Relaxed structures from a DFT study of one Ti atom on free-standing monolayer h-BN with a divacancy

They can include metastable forms and reference structures, such as a clean host or a free molecule. Learned potentials proposed many of the starting structures, and made any amorphous part.

A slab (35 B, 35 N and 1 Ti atoms), relaxed in r2SCAN+rVV10:
71
Lattice="14.9964 0 0 -7.4982 12.9873 0 0 0 14" pbc="T T F"
N 1.878 6.136 6.341
B 3.127 6.852 6.338
N 0.622 8.298 6.342
N 3.123 8.291 6.343
B 6.873 0.359 6.434
N 6.877 1.801 6.438
B 5.629 2.523 6.427
N 3.127 3.963 6.413
N 5.628 3.965 6.401
N 8.128 3.965 6.448
B 1.881 4.697 6.398
B 4.378 4.686 6.382
B 6.879 4.685 6.412
N -3.125 6.136 6.437
N -0.625 6.138 6.395
N 4.378 6.13 6.353
N 6.878 6.13 6.403
N 9.375 6.13 6.439
B 8.127 6.849 6.429
B -1.876 6.855 6.404
B 0.625 6.855 6.353
B 5.628 6.852 6.383
B 10.623 6.854 6.435
N -4.377 8.3 6.438
N -1.878 8.299 6.388
N 5.629 8.296 6.416
B -3.126 9.018 6.425
B -0.627 9.019 6.37
B 1.873 9.017 6.354
B 4.37 9.009 6.401
N -0.629 10.462 6.388
N 1.869 10.458 6.396
B -1.875 11.184 6.425
B 0.623 11.182 6.405
N -1.879 12.626 6.437
N 0.621 12.624 6.437
B 4.372 0.361 6.478
B 9.372 0.356 6.503
N 4.375 1.8 6.459
N 9.378 1.8 6.524
B 3.127 2.52 6.484
B 8.131 2.521 6.466
N 0.637 3.989 6.473
N 10.628 3.964 6.523
B -0.625 4.696 6.475
B 9.38 4.683 6.466
B 11.875 4.691 6.503
N 8.126 8.296 6.461
B 6.879 9.018 6.487
B 9.371 9.018 6.48
N 4.361 10.44 6.475
N -3.127 10.463 6.453
B -4.369 11.18 6.53
B 3.118 11.179 6.477
N 1.874 1.789 6.606
B 10.637 2.516 6.585
B 0.623 2.559 6.649
N -1.874 3.979 6.557
N -5.627 10.469 6.56
N 6.885 10.468 6.609
N -4.382 12.624 6.558
N 3.114 12.619 6.558
B 1.873 0.338 6.694
B 11.871 0.34 6.733
N 11.882 1.797 6.717
B 13.139 2.535 6.731
B 5.592 11.166 6.652
B 8.142 11.194 6.696
N -0.596 1.89 6.892
N 5.563 12.557 6.894
Ti 14.734 0.151 7.662

A slab (35 B and 35 N atoms), relaxed in r2SCAN+rVV10:
70
Lattice="14.9964 0 0 -7.4982 12.9873 0 0 0 14" pbc="T T F"
B 1.806 0.137 7.017
B 4.372 0.335 7.027
B 6.867 0.359 7.026
B 9.352 0.379 7.017
B 11.83 0.426 6.999
N 1.807 1.632 7.013
N 4.346 1.773 7.024
N 6.845 1.805 7.026
N 9.33 1.823 7.021
N 11.798 1.848 7.01
N -0.712 1.882 6.971
B 0.595 2.416 6.998
B 3.066 2.434 7.017
B 5.592 2.518 7.025
B 8.086 2.541 7.025
B 13.046 2.531 6.997
B 10.564 2.561 7.018
N 0.606 3.903 7.002
N 3.093 3.905 7.013
N -1.902 3.979 7.005
N 5.599 3.965 7.022
N 8.093 3.987 7.025
N 10.586 3.998 7.02
B 1.857 4.642 7.008
B -0.63 4.658 7.005
B 4.345 4.67 7.016
B 6.847 4.707 7.023
B 9.342 4.717 7.023
B 11.848 4.701 7.014
N -3.127 6.139 7.019
N -0.613 6.108 7.011
N 1.881 6.103 7.009
N 4.376 6.133 7.014
N 6.865 6.158 7.021
N 9.359 6.159 7.024
B -1.86 6.836 7.018
B 0.638 6.834 7.011
B 3.131 6.852 7.011
B 5.628 6.891 7.016
B 8.115 6.888 7.023
B 10.622 6.863 7.024
N -4.357 8.302 7.026
N -1.846 8.278 7.022
N 0.652 8.283 7.014
N 3.154 8.309 7.01
N 8.137 8.339 7.022
N 5.664 8.358 7.013
B -3.092 8.997 7.026
B -0.596 9.004 7.02
B 1.9 9.02 7.012
B 9.396 9.036 7.025
B 4.408 9.06 7.009
B 6.925 9.117 7.017
N -3.074 10.435 7.029
N -0.593 10.449 7.023
N -5.573 10.475 7.024
N 1.903 10.467 7.013
N 4.423 10.513 7.004
N 6.99 10.608 7.012
B -4.307 11.146 7.027
B -1.838 11.169 7.028
B 0.649 11.182 7.02
B 3.15 11.206 7.007
B 5.705 11.266 6.999
B 8.284 11.357 7.017
N -4.359 12.578 7.026
N -1.869 12.612 7.028
N 0.62 12.628 7.022
N 3.103 12.647 7.007
N 5.514 12.665 6.975
